Relaxed structures: Fm-3m NaBr(100) on R-3c GaF3(10-14)

6 cells of NaBr(100) on 3 of GaF3(10-14), with [011] along [3-2-1-1]; the film is strained by +3.5% and −4.5% in the plane and +0.4% along its normal. The learned potential PET-MAD placed the film on the substrate, for up to three pairs of terminations. DFT then relaxed up to 6 Å on each side of the interface, with the rest of the substrate held and the rest of the film rigid, and the same atoms of each slab alone.

The interface (42 Br, 126 F, 42 Ga and 42 Na atoms), relaxed in r2SCAN+rVV10:
252
Lattice="4.8291 7.1002 0 -9.6583 7.1002 0 0 0 51.84" pbc="T T F"
F -3.945 5.488 6.745
F 0.884 5.488 6.745
F -3.945 12.588 6.745
F -0.918 1.962 6.779
F -5.747 9.062 6.779
F -0.918 9.062 6.779
Ga -0.052 1.603 8.233
Ga -4.775 5.149 8.223
Ga 0.054 5.149 8.223
Ga -4.881 8.704 8.233
Ga -0.052 8.704 8.233
Ga -4.775 12.249 8.223
F -4.162 3.361 8.331
F 0.667 3.361 8.331
F -5.481 6.912 8.329
F -0.652 6.912 8.329
F 4.177 6.912 8.329
F -4.162 10.461 8.331
F -1.53 4.604 9.07
F -8.123 8.147 9.069
F -3.294 8.147 9.069
F 1.535 8.147 9.069
F -6.359 11.704 9.07
F -1.53 11.704 9.07
F -3.89 5.499 9.84
F 0.94 5.499 9.84
F -3.89 12.599 9.84
F -0.934 1.953 9.852
F -5.763 9.053 9.852
F -0.934 9.053 9.852
F -3.062 3.12 10.79
F 1.767 3.12 10.79
Ga -2.388 4.882 10.767
Ga 2.441 4.882 10.767
F -6.599 6.668 10.793
F -1.77 6.668 10.793
F 3.059 6.668 10.793
Ga -7.271 8.433 10.767
Ga -2.442 8.433 10.767
Ga 2.387 8.433 10.767
F -3.062 10.22 10.79
Ga -2.388 11.982 10.767
F -5.687 4.313 11.691
F -0.858 4.313 11.691
F -8.796 7.862 11.696
F -3.967 7.862 11.696
F 0.863 7.862 11.696
F -5.687 11.413 11.691
F -1.536 1.643 12.41
F -3.293 5.193 12.41
F 1.536 5.193 12.41
F -6.365 8.743 12.41
F -1.536 8.743 12.41
F -3.293 12.293 12.41
Ga 0 1.063 13.352
F 0.657 2.838 13.352
Ga -4.829 4.613 13.352
Ga 0 4.613 13.352
F -5.487 6.388 13.352
F -0.657 6.388 13.352
F 4.172 6.388 13.352
Ga -4.829 8.163 13.352
Ga 0 8.163 13.352
F -4.172 9.938 13.352
F 0.657 9.938 13.352
Ga -4.829 11.713 13.352
F -1.536 4.033 14.294
F -8.122 7.583 14.294
F -3.293 7.583 14.294
F 1.536 7.583 14.294
F -6.365 11.133 14.294
F -1.536 11.133 14.294
F -0.879 1.377 14.999
F -3.951 4.927 14.999
F 0.879 4.927 14.999
F -5.708 8.477 14.999
F -0.879 8.477 14.999
F -3.951 12.027 14.999
F -3.072 2.572 15.941
Ga -2.415 4.347 15.941
Ga 2.415 4.347 15.941
F -6.586 6.122 15.941
F -1.757 6.122 15.941
F 3.072 6.122 15.941
Ga -7.244 7.897 15.941
Ga -2.415 7.897 15.941
Ga 2.415 7.897 15.941
F -7.901 9.672 15.941
F -3.072 9.672 15.941
Ga -2.415 11.447 15.941
F -0.879 3.767 16.883
F -8.78 7.317 16.883
F -3.951 7.317 16.883
F 0.879 7.317 16.883
F -5.708 10.867 16.883
F -0.879 10.867 16.883
F -3.293 4.661 17.588
F 1.536 4.661 17.588
F -6.365 8.211 17.588
F -1.536 8.211 17.588
F 3.293 8.211 17.588
F -3.293 11.762 17.588
Ga 0 0.531 18.53
F 0.657 2.306 18.53
Ga -4.829 4.081 18.53
Ga 0 4.081 18.53
F -5.486 5.856 18.53
F -0.657 5.856 18.53
Ga -4.829 7.631 18.53
Ga 0 7.632 18.53
F -4.172 9.407 18.53
F 0.657 9.407 18.53
Ga -4.829 11.182 18.53
F -5.487 12.957 18.53
F -1.542 3.49 19.423
F -3.278 7.055 19.424
F -8.114 7.069 19.451
F 1.536 7.083 19.479
F -6.344 10.643 19.528
F -1.514 10.616 19.51
F -0.87 0.839 20.188
F -3.925 4.373 20.162
F 0.884 4.38 20.169
F -5.685 7.933 20.182
F -0.866 7.959 20.183
F -3.949 11.519 20.154
Ga -2.361 3.825 21.076
F -6.577 5.603 21.095
F -1.743 5.619 21.052
F 3.023 5.607 21.147
Ga -7.23 7.376 21.095
Ga -2.42 7.374 21.067
Ga 2.425 7.379 21.12
F -7.873 9.131 21.093
F -3.046 9.143 21.072
Ga -2.459 10.945 21.121
Ga 2.379 3.823 21.21
F 1.778 9.146 21.155
F -3.963 6.747 21.95
F -0.859 3.284 21.988
F -8.753 6.726 22.001
F 0.874 6.782 22.056
F -5.745 10.412 22.123
F -0.96 10.351 22.124
F -3.271 4.241 22.686
F -3.337 11.25 22.739
F 1.423 4.119 22.826
F -6.424 7.643 22.814
F -1.653 7.61 22.808
F 3.232 7.607 22.827
F 0.586 1.759 23.504
F -4.196 8.875 23.522
Ga -4.741 3.661 23.598
F -5.571 5.373 23.628
Ga -0.074 7.049 23.603
Ga -9.626 7.086 23.596
Ga -4.806 7.119 23.57
F -0.762 5.302 23.703
F 0.4 8.907 23.66
Ga -0.154 3.478 23.813
Ga -4.82 10.665 23.828
F -5.497 12.469 23.76
F -1.738 2.821 24.419
F -6.237 10.098 24.761
F -3.715 6.768 24.906
F -8.636 6.889 25.042
F 0.695 6.849 25.16
F -4.453 3.793 25.327
Br -3.394 10.864 25.836
Br 0.658 3.464 26.135
Na -2.745 2.43 26.361
Na -3.139 7.9 26.859
Na -6.201 10.738 26.89
Br 3.12 6.663 27.146
Na -8.723 7.523 27.12
Br -5.949 7.656 27.149
Na -5.294 4.765 27.17
Na 0.239 6.169 27.256
Br -2.463 5.188 27.429
Br -0.54 8.892 27.44
Br -6.344 10.706 29.921
Br -5.581 4.782 30.142
Na 2.946 6.627 30.082
Br -8.714 7.173 30.095
Na -5.901 7.728 30.102
Br -2.286 2.405 30.207
Na -2.697 5.354 30.211
Br 0.172 5.932 30.212
Br -3.144 8.345 30.183
Na -0.286 8.91 30.226
Na 0.473 3.035 30.271
Na -3.528 11.249 30.262
Na -2.303 2.414 33.125
Br 0.515 3.006 33.125
Na -5.522 4.781 33.125
Br -2.705 5.373 33.125
Na 0.112 5.965 33.125
Br 2.929 6.556 33.125
Na -8.741 7.148 33.125
Br -5.924 7.74 33.125
Na -3.107 8.331 33.125
Br -0.29 8.923 33.125
Na -6.327 10.698 33.125
Br -3.51 11.29 33.125
Br -2.303 2.414 36.082
Na 0.515 3.006 36.082
Br -5.522 4.781 36.082
Na -2.705 5.373 36.082
Br 0.112 5.965 36.082
Na 2.929 6.556 36.082
Br -8.741 7.148 36.082
Na -5.924 7.74 36.082
Br -3.107 8.331 36.082
Na -0.29 8.923 36.082
Br -6.327 10.698 36.082
Na -3.51 11.29 36.082
Na -2.303 2.414 39.038
Br 0.515 3.006 39.038
Na -5.522 4.781 39.038
Br -2.705 5.373 39.038
Na 0.112 5.965 39.038
Br 2.929 6.556 39.038
Na -8.741 7.148 39.038
Br -5.924 7.74 39.038
Na -3.107 8.331 39.038
Br -0.29 8.923 39.038
Na -6.327 10.698 39.038
Br -3.51 11.29 39.038
Br -2.297 2.414 41.976
Na 0.525 3.012 42.014
Br -5.517 4.78 41.976
Na -2.694 5.378 42.014
Br 0.117 5.964 41.976
Na 2.94 6.562 42.014
Br -8.736 7.147 41.976
Na -5.914 7.745 42.014
Br -3.102 8.331 41.976
Na -0.28 8.928 42.014
Br -6.322 10.697 41.976
Na -3.499 11.295 42.014
Na -2.298 2.416 44.878
Na -5.517 4.782 44.878
Na 0.117 5.966 44.878
Na -8.736 7.149 44.878
Na -3.102 8.333 44.878
Na -6.322 10.699 44.878
Br 0.519 3.005 45.013
Br -2.7 5.372 45.013
Br 2.933 6.555 45.013
Br -5.92 7.739 45.013
Br -0.286 8.922 45.013
Br -3.505 11.289 45.013

The strained slab of Fm-3m NaBr(100) alone (42 Br and 42 Na atoms), relaxed in r2SCAN+rVV10:
84
Lattice="4.8291 7.1002 0 -9.6583 7.1002 0 0 0 32" pbc="T T F"
Br 0.469 3.02 7.077
Br -2.748 5.384 7.069
Br 2.883 6.571 7.072
Br -5.967 7.756 7.072
Br -0.338 8.94 7.08
Br -3.561 11.3 7.07
Na -2.345 2.425 7.213
Na -5.565 4.8 7.21
Na 0.061 5.988 7.215
Na -8.785 7.16 7.218
Na -3.152 8.344 7.22
Na -6.375 10.715 7.206
Br -2.347 2.429 10.101
Na 0.473 3.021 10.053
Br -5.566 4.8 10.105
Na -2.747 5.383 10.055
Br 0.066 5.981 10.105
Na 2.884 6.573 10.063
Br -8.787 7.163 10.106
Na -5.971 7.758 10.064
Br -3.152 8.344 10.107
Na -0.337 8.941 10.056
Br -6.372 10.713 10.103
Na -3.555 11.306 10.06
Na -2.35 2.43 13.043
Br 0.467 3.022 13.043
Na -5.57 4.797 13.043
Br -2.753 5.388 13.043
Na 0.064 5.98 13.043
Br 2.881 6.572 13.043
Na -8.789 7.164 13.043
Br -5.972 7.755 13.043
Na -3.155 8.347 13.043
Br -0.338 8.939 13.043
Na -6.374 10.714 13.043
Br -3.557 11.305 13.043
Br -2.35 2.43 16
Na 0.467 3.022 16
Br -5.57 4.797 16
Na -2.753 5.388 16
Br 0.064 5.98 16
Na 2.881 6.572 16
Br -8.789 7.164 16
Na -5.972 7.755 16
Br -3.155 8.347 16
Na -0.338 8.939 16
Br -6.374 10.714 16
Na -3.557 11.305 16
Na -2.35 2.43 18.956
Br 0.467 3.022 18.956
Na -5.57 4.797 18.956
Br -2.753 5.388 18.956
Na 0.064 5.98 18.956
Br 2.881 6.572 18.956
Na -8.789 7.164 18.956
Br -5.972 7.755 18.956
Na -3.155 8.347 18.956
Br -0.338 8.939 18.956
Na -6.374 10.714 18.956
Br -3.557 11.305 18.956
Br -2.345 2.429 21.894
Na 0.477 3.027 21.932
Br -5.564 4.796 21.894
Na -2.742 5.394 21.932
Br 0.07 5.979 21.894
Na 2.892 6.577 21.932
Br -8.784 7.163 21.894
Na -5.961 7.761 21.932
Br -3.15 8.346 21.894
Na -0.327 8.944 21.932
Br -6.369 10.713 21.894
Na -3.547 11.311 21.932
Na -2.345 2.431 24.796
Na -5.565 4.798 24.796
Na 0.069 5.981 24.796
Na -8.784 7.165 24.796
Na -3.15 8.348 24.796
Na -6.37 10.715 24.796
Br 0.471 3.021 24.931
Br -2.748 5.388 24.931
Br 2.886 6.571 24.931
Br -5.968 7.754 24.931
Br -0.334 8.938 24.931
Br -3.553 11.304 24.931
